Relaxed structures from a DFT study of interstitial O near the interface of amorphous Al2O3 on amorphous InGaZn4O7

They can include metastable forms and reference structures, such as a clean host or a free molecule. Learned potentials proposed many of the starting structures, and made any amorphous part.

A periodic cell (Al104Ga22In22O311Zn88, charge -2), relaxed in HSE06:
547
Lattice="11 11 0 -11 11 0 0 0 25.5228" pbc="T T T"
Al -7.36 12.34 0.001
Al 3.627 12.353 0.005
Zn 3.572 15.393 0.036
Zn 3.572 4.392 0.054
O -2.444 18.743 0.149
Zn 0.581 1.348 0.211
O -2.432 7.753 0.165
Zn 0.562 12.342 0.178
O -5.466 14.911 0.165
O 5.524 14.888 0.161
Al -0.309 4.581 0.337
Al -0.315 15.59 0.331
Zn 2.211 6.99 0.396
Zn -0.482 7.901 0.429
Zn -5.902 8.627 0.362
Zn 5.082 8.62 0.37
Zn 2.227 17.989 0.385
Zn -0.491 18.904 0.439
Ga -4.345 11.488 0.482
Ga 6.65 11.491 0.49
O -3.991 9.716 0.564
O 7.004 9.722 0.558
In -3.418 5.81 0.679
In -3.442 16.8 0.665
O -7.787 8.842 0.754
O 3.197 8.852 0.775
O 2.979 5.61 1.423
O -4.98 7.199 1.41
O 6.003 7.186 1.409
Zn -2.376 13.282 1.405
Zn 8.638 13.286 1.418
O 3.014 16.614 1.419
O -6.983 12.834 1.65
O 3.971 12.877 1.658
O -0.554 1.552 1.825
O -0.555 12.548 1.813
O -3.218 3.961 2.073
O -0.139 4.475 2.119
O 0.869 7.595 2.072
In -3.241 8.441 2.11
In 7.759 8.433 2.089
O -4.095 12.341 2.076
O 6.871 12.364 2.09
O -3.206 14.97 2.052
O -0.116 15.478 2.112
O 0.903 18.591 2.087
In -5.268 14.18 2.281
In 5.728 14.193 2.267
Zn 4.454 6.501 2.384
Zn 4.479 17.516 2.381
O -2.354 6.562 2.535
O -2.35 17.568 2.519
Zn 1.362 5.682 2.604
Zn -8.603 8.912 2.616
Zn 2.363 8.903 2.639
Zn 1.387 16.69 2.581
Zn -0.268 10.885 2.781
Zn 10.793 10.876 2.783
O -9.264 10.7 2.913
O -1.434 20.347 2.883
O -1.444 9.339 2.954
O 1.701 10.719 2.991
Ga -7.907 11.969 3.019
Ga 3.084 11.979 3.022
Zn 0.359 13.781 3.145
Zn 0.356 2.791 3.181
O 4.843 4.841 3.298
O 4.919 15.88 3.313
Zn -0.481 7.675 3.541
Zn -0.464 18.721 3.548
O -7.173 7.918 3.614
O 3.807 7.911 3.609
O -4.008 9.575 3.639
O 6.977 9.576 3.6
In -2.015 15.825 3.617
O 2.223 2.478 3.692
In -2.016 4.809 3.65
O -6.553 11.036 3.83
O 4.429 10.996 3.776
Zn 6.339 11.603 3.811
O 2.212 13.471 3.764
Zn -4.623 11.648 3.854
O -5.259 13.514 4.33
Zn -5.697 8.968 4.425
Zn 5.286 8.956 4.425
O 5.475 13.517 4.386
O 2.012 16.46 4.439
O 1.899 5.524 4.476
Ga 8.668 10.008 4.535
Ga -2.318 9.996 4.601
O -0.769 3.375 4.71
In 3.336 3.914 4.733
O 10.301 11.127 4.731
O -0.751 14.387 4.682
In 3.487 14.854 4.652
Zn -5.185 5.73 4.838
O 0.985 8.481 4.764
O -0.685 11.175 4.759
Zn -5.201 16.717 4.76
O 0.953 19.375 4.862
O -1.054 6.309 5.018
O -0.959 17.287 4.981
Zn 2.606 7.322 5.092
Zn 2.637 18.32 5.08
Zn 1.103 10.43 5.162
O -3.396 4.955 5.285
O 7.711 11.44 5.289
O -3.362 16.062 5.254
Zn -10.052 10.292 5.373
O -3.268 11.402 5.369
O 6.355 7.383 5.509
O -4.557 7.363 5.565
Zn -6.707 11.489 5.711
Zn 4.372 11.587 5.651
In 0.436 15.824 5.725
O -2.036 19.599 5.678
O -2.033 8.661 5.844
Zn -1.532 1.57 5.863
In 0.381 4.807 5.935
Ga -2.786 6.836 5.927
Zn -1.539 12.556 5.916
Ga -2.876 17.877 5.875
O -6.237 15.638 6.017
O 2.521 11.348 6.127
O 4.685 15.665 6.097
O -5.891 9.736 6.19
O 5.152 9.824 6.164
O -8.552 11.205 6.179
In -4.5 14.23 6.155
In 6.465 14.24 6.199
O 2.076 3.547 6.46
In -0.152 8.128 6.525
In -0.26 18.889 6.594
O 1.87 14.611 6.677
O -7.705 7.722 6.843
O 3.344 7.846 6.797
Zn -4.338 10.803 6.902
Zn 6.701 10.87 6.897
Zn 1.564 1.713 6.97
O -5.567 12.452 7.003
O 5.416 12.499 7.044
Zn 1.573 12.687 7.041
O 8.16 13.376 7.141
O -2.766 13.471 7.128
Zn -5.594 8.131 7.226
Zn 5.387 8.179 7.187
O 0.717 6.486 7.298
Zn -8.148 9.596 7.411
O 0.854 9.675 7.381
Zn 2.9 9.702 7.361
O 0.606 17.144 7.425
O 0.763 20.453 7.426
O -0.274 1.368 7.474
O -0.249 12.525 7.586
O -2.202 17.956 7.687
O -2.278 6.848 7.765
Zn 4.742 5.137 7.881
O 0.07 4.141 7.964
Zn 4.734 16.151 7.986
Zn 2.421 6.899 8.2
O -4.695 15.054 8.171
O 6.303 15.067 8.219
Zn 2.365 17.826 8.251
Zn -1.342 2.857 8.387
O -4.203 9.63 8.429
O 6.813 9.678 8.417
Ga 1.891 3.868 8.508
O 5.669 6.788 8.485
Zn -6.755 12.216 8.537
Zn -1.278 13.885 8.527
Ga 2.013 14.868 8.535
O -5.372 6.783 8.567
Zn 4.282 12.221 8.593
Zn 0.074 21.833 8.602
Zn 0.087 10.889 8.65
O -8.425 13.114 8.741
Zn -0.727 5.75 8.835
Zn -3.987 13.371 8.778
Zn 7.032 13.393 8.848
Zn -3.666 16.626 8.843
O 3.15 5.185 8.887
Zn -3.642 5.626 8.905
O -7.117 10.317 8.907
O 3.88 10.337 8.933
O 2.6 13.152 8.912
Zn -0.699 16.728 8.967
In -2.639 8.504 9.128
In 8.333 8.511 9.147
O 3.155 16.157 9.13
O -2.163 15.484 9.334
O 0.448 15.031 9.441
O -2.163 4.463 9.453
O -1.448 10.124 9.665
O 9.544 10.109 9.692
O 2.352 18.82 9.848
O 2.405 7.726 9.896
O -5.295 12.408 9.909
O 5.718 12.431 9.96
Zn 5.711 10.225 10.066
Zn -5.283 10.252 10.057
O -2.411 13.043 10.061
O 8.627 13.027 10.096
O -0.5 7.073 10.235
O -9.835 11.057 10.229
O 1.501 3.876 10.335
O 1.202 10.987 10.263
O -0.523 18.132 10.279
O -3.44 7.123 10.443
Zn 5.486 7.229 10.362
Zn -5.451 7.33 10.417
O -3.456 18.072 10.4
In 2.869 9.615 10.688
In -8.152 9.718 10.671
Ga 8.575 11.345 10.799
Ga -2.406 11.364 10.793
In -8.905 12.889 10.912
In 2.174 12.708 10.991
Ga -2.517 3.676 11.148
Zn 3.282 5.018 11.064
Ga 1.113 7.245 11.081
Ga -2.537 14.676 11.101
Ga 1.116 18.305 11.069
O 4.782 8.829 11.225
O -6.255 8.893 11.248
Zn 3.497 16.127 11.237
O 7.189 10.348 11.335
O -3.785 10.358 11.326
O -4.345 14.879 11.325
Zn -0.158 21.025 11.348
Zn -0.192 9.977 11.394
Ga -5.525 13.438 11.399
Ga 5.436 13.489 11.421
O 6.653 14.89 11.411
Zn 0.442 15.421 11.402
O 3.733 14.204 11.526
Zn -1.955 6.941 11.707
O -7.151 14.22 11.71
Zn -2.015 17.937 11.721
Zn 0.42 4.385 11.816
O 3.502 11.323 11.823
O -7.589 11.428 11.796
O -1.374 15.93 11.845
O 4.862 6.095 11.871
O -1.404 4.963 11.957
O -6.039 6.173 11.951
O 1.206 8.823 12.036
O 1.197 19.857 12.049
O 1.731 16.805 12.051
O 1.704 5.877 12.218
O 9.718 11.299 12.242
O -1.193 11.432 12.153
O 0.739 13.663 12.159
O 0.672 2.513 12.375
O -1.572 8.645 12.641
Zn -4.596 16.284 12.722
O -1.633 19.577 12.705
Zn -4.511 5.33 12.791
O -2.517 2.615 12.94
Zn 4.719 7.798 12.943
O -2.536 13.637 12.903
Zn -6.305 7.885 12.973
Zn -3.253 9.566 13.009
Zn 7.761 9.594 13.021
O -5.332 12.554 13.114
Ga -0.813 12.974 13.118
Ga -0.86 1.829 13.173
O 5.644 12.638 13.154
Al -6.922 11.584 13.398
Al 4.126 11.558 13.425
O -3.048 17.187 13.607
O -3.036 6.286 13.674
Zn 0.049 8.594 13.696
Zn 0.005 19.604 13.684
Zn -6.792 14.348 13.825
Zn -1.361 16.279 13.796
Zn -1.382 5.372 13.919
O 3.05 7.574 13.943
O 2.982 18.567 13.896
Al 1.997 17.096 14.047
Al 2.03 6.123 14.077
O 6.323 8.31 14.107
O -4.708 8.357 14.095
Ga -3.918 13.409 14.106
Ga 7.115 13.439 14.142
Zn 1.554 13.715 14.148
Zn 4.302 14.284 14.078
Zn 1.514 2.646 14.247
O 2.715 15.454 14.241
O 0.219 17.686 14.236
O 2.684 4.462 14.302
O -6.813 10.03 14.327
O -7.805 12.709 14.32
O 3.181 12.693 14.27
O -4.872 15.045 14.294
O 0.252 6.746 14.356
O 4.237 10.028 14.352
O 0.181 12.272 14.436
O -0.444 14.76 14.395
O 6.179 15.08 14.353
O -0.398 3.901 14.473
O -3.775 10.614 14.612
O 7.218 10.627 14.623
O 0.006 1.324 14.652
O 1.256 9.673 14.834
O 1.201 20.678 14.849
Al -8.176 8.966 14.947
Al -3.505 7.365 15.014
Al 2.872 8.975 14.967
Al -3.445 18.289 14.952
Al 5.792 9.745 15.241
Al -5.241 9.794 15.239
Al 0.374 11.023 15.567
Al -10.687 10.994 15.652
O -3.216 12.879 15.761
O 7.777 12.885 15.803
O -2.076 7.891 15.915
O -1.978 18.795 15.853
O 4.363 5.696 16.026
O -1.273 10.448 15.976
O 9.671 10.393 16.023
Al -2.874 11.175 15.977
Al 8.095 11.174 16.017
Al -5.128 15.739 16.026
O 4.313 16.691 16.021
O 1.8 17.016 16.008
O 1.897 6.054 16.091
Al -0.249 14.786 16.113
Al 5.878 15.791 16.066
Al 0.16 17.714 16.054
Al -0.207 3.833 16.17
Al 3.019 4.394 16.161
O -4.266 6.4 16.243
Al 0.274 6.726 16.151
O -6.408 14.256 16.172
O 4.585 14.252 16.171
Al 2.943 15.444 16.154
O -4.161 17.346 16.242
O 1.506 3.256 16.318
O 1.486 14.267 16.27
O -5.677 11.179 16.549
O -7.862 8.439 16.587
O 3.182 8.484 16.615
O 5.332 11.175 16.568
O -0.926 16.421 16.584
O -0.849 5.485 16.704
O -4.724 8.901 16.691
O 6.334 8.893 16.702
O -3.59 4.193 16.975
Al -1.285 8.99 16.982
O -3.623 15.135 16.952
Al -1.315 19.926 16.995
O 0.327 8.24 17.092
O -10.111 11.525 17.144
O 0.931 11.546 17.068
Al -6.171 12.794 17.099
Al 4.843 12.792 17.121
O 0.302 19.187 17.08
O -1.152 13.865 17.238
O -1.161 2.939 17.277
Al 3.458 6.475 17.394
Al 3.48 17.494 17.41
Al 1.617 13.014 17.54
Al -3.045 13.533 17.511
Al 7.964 13.571 17.529
Al -2.518 16.395 17.495
Al 1.612 1.995 17.575
Al -2.426 5.37 17.593
O -3.271 10.986 17.72
Al -4.605 7.457 17.788
Al 6.381 7.451 17.788
Al 1.928 8.687 17.847
O 7.71 10.986 17.757
Al 1.895 19.656 17.836
O 3.053 15.727 17.944
O 3.082 4.71 17.959
Al -4.936 10.241 17.963
Al 6.053 10.24 17.979
O -7.716 12.525 17.955
O 3.287 12.55 17.956
O -4.836 13.322 18.209
O 6.169 13.364 18.213
O -6.011 6.578 18.449
O 4.982 6.575 18.439
O -3.251 6.589 18.581
O 2.394 7.21 18.629
O -3.254 17.607 18.573
O 2.393 18.198 18.626
O -1.514 9.445 18.687
O -1.534 20.417 18.689
O -8.783 10.022 18.861
O 2.212 10.055 18.873
O 1.082 13.947 18.934
O 1.084 2.939 18.965
Al -0.816 3.075 19.127
O -4.998 8.822 19.08
O 5.96 8.824 19.08
O -2.22 12.895 19.077
O 8.789 12.886 19.077
Al -0.823 14.086 19.088
O -1.866 15.579 19.062
O -1.859 4.57 19.151
Al -2.07 11.139 19.233
Al 8.922 11.127 19.238
O -5.917 11.117 19.326
O 5.08 11.145 19.333
Al -7.673 11.33 19.258
Al 3.322 11.363 19.27
Al 2.509 4.187 19.51
Al 2.498 15.186 19.498
Al -5.269 14.093 19.712
Al 5.728 14.098 19.731
O -4.567 15.69 20.045
O -4.572 4.693 20.07
O 1.124 5.299 20.079
Al -5.826 5.935 20.078
Al 5.174 5.93 20.066
Al -0.998 8.514 20.074
O -7.06 14.098 20.118
O 3.933 14.1 20.117
O 1.126 16.299 20.075
Al -2.83 16.628 20.132
Al -0.995 19.503 20.076
Al -2.851 5.64 20.173
O 0.725 8.42 20.172
O 0.729 19.412 20.166
Al 2.017 6.964 20.338
O 10.67 11.247 20.273
O -0.325 11.261 20.271
Al 2.024 17.959 20.336
Al -9.823 10.147 20.434
Al 1.177 10.156 20.443
O -1.686 7.011 20.467
O -1.671 17.994 20.458
O 3.56 5.572 20.639
Al -5.947 8.637 20.56
Al 5.032 8.636 20.57
O -3.24 10.807 20.557
O 7.753 10.806 20.568
O 3.56 16.57 20.637
O -8.552 11.413 20.8
O 2.443 11.436 20.811
Al -4.892 11.336 20.852
Al 6.102 11.339 20.862
O -0.491 14.041 20.933
O -0.488 3.025 20.962
O -7.674 8.318 20.972
O 3.309 8.329 20.982
O -5.091 13.06 21.139
O -5.139 7.15 21.187
O 5.845 7.15 21.183
O 5.899 13.063 21.153
Al 0.557 4.359 21.426
Al 0.556 15.363 21.421
Al -0.255 1.422 21.675
O -1.475 9.194 21.654
O -5.693 9.977 21.652
O 5.295 9.981 21.659
Al -0.261 12.441 21.661
O -1.48 20.183 21.651
Al -6.728 13.62 21.848
Al 4.255 13.625 21.856
O 2.175 3.768 22.037
O -2.634 5.557 22.033
O 2.176 14.765 22.036
O -2.63 16.545 22.01
O 1.834 6.64 22.141
O 1.838 17.639 22.137
Al -1.967 7.3 22.194
Al -2.589 10.491 22.227
Al 8.407 10.481 22.232
Al -1.975 18.291 22.182
O -10.057 10.079 22.373
O 0.947 10.084 22.376
Al 3.277 5.328 22.506
O -1.766 12.133 22.519
O 9.236 12.12 22.531
Al 3.278 16.329 22.505
Al -8.653 11.32 22.593
Al 2.341 11.327 22.601
Al -8.01 8.056 22.743
Al 2.979 8.057 22.751
O -7.037 12.143 22.773
O 3.956 12.147 22.787
O -6.287 15.073 22.814
O 4.711 15.075 22.82
O 1.071 1.625 22.925
O 1.056 12.632 22.928
O -0.225 4.822 22.96
O -3.363 7.934 23.005
O 7.628 7.938 22.989
O -4.158 11.319 22.979
O 6.838 11.316 22.995
O -0.22 15.813 22.961
Al -5.017 7.208 23.08
Al 5.974 7.209 23.071
O -6.78 6.811 23.154
O 4.213 6.814 23.157
Al -2.049 4.588 23.346
O -0.557 7.495 23.27
Al -2.054 15.59 23.337
O -0.563 18.485 23.262
Al -0.383 9.309 23.375
Al -5.925 10.548 23.372
Al 5.068 10.55 23.383
O -3.449 14.382 23.39
O 7.555 14.377 23.394
Al -0.385 20.299 23.375
O -7.733 9.829 23.463
O 3.261 9.835 23.478
Al -3.105 12.663 23.533
Al 7.899 12.657 23.546
Al 0.825 6.353 23.656
Al 0.825 17.359 23.654
Al 1.654 3.269 23.768
Al 1.637 14.278 23.765
O -2.035 9.947 23.894
O 8.964 9.937 23.895
Al -4.961 15.221 23.997
Al 6.044 15.218 24.001
O 2.276 5.086 24.081
O -5.242 8.856 24.078
O 5.751 8.854 24.084
O 2.272 16.091 24.079
O -4.453 5.875 24.21
O 1.944 7.861 24.223
O -4.45 16.877 24.191
O 1.947 18.858 24.212
Al 7.695 8.877 24.543
Al -3.295 8.881 24.55
O 3.013 13.747 24.746
O -7.97 13.744 24.754
Al -8.875 9.563 24.986
Al 2.123 9.567 24.997
O 0.405 3.167 25.094
O -1.924 4.729 25.126
O 0.302 9.534 25.083
O -5.936 11.395 25.053
O 5.053 11.405 25.071
O 0.394 14.171 25.095
O -1.925 15.741 25.114
O 0.304 20.518 25.081
O -2.976 12.467 25.248
O 8.017 12.472 25.267
O 0.337 6.147 25.413
O -8.815 11.327 25.418
O 2.179 11.329 25.445
O 0.342 17.156 25.417
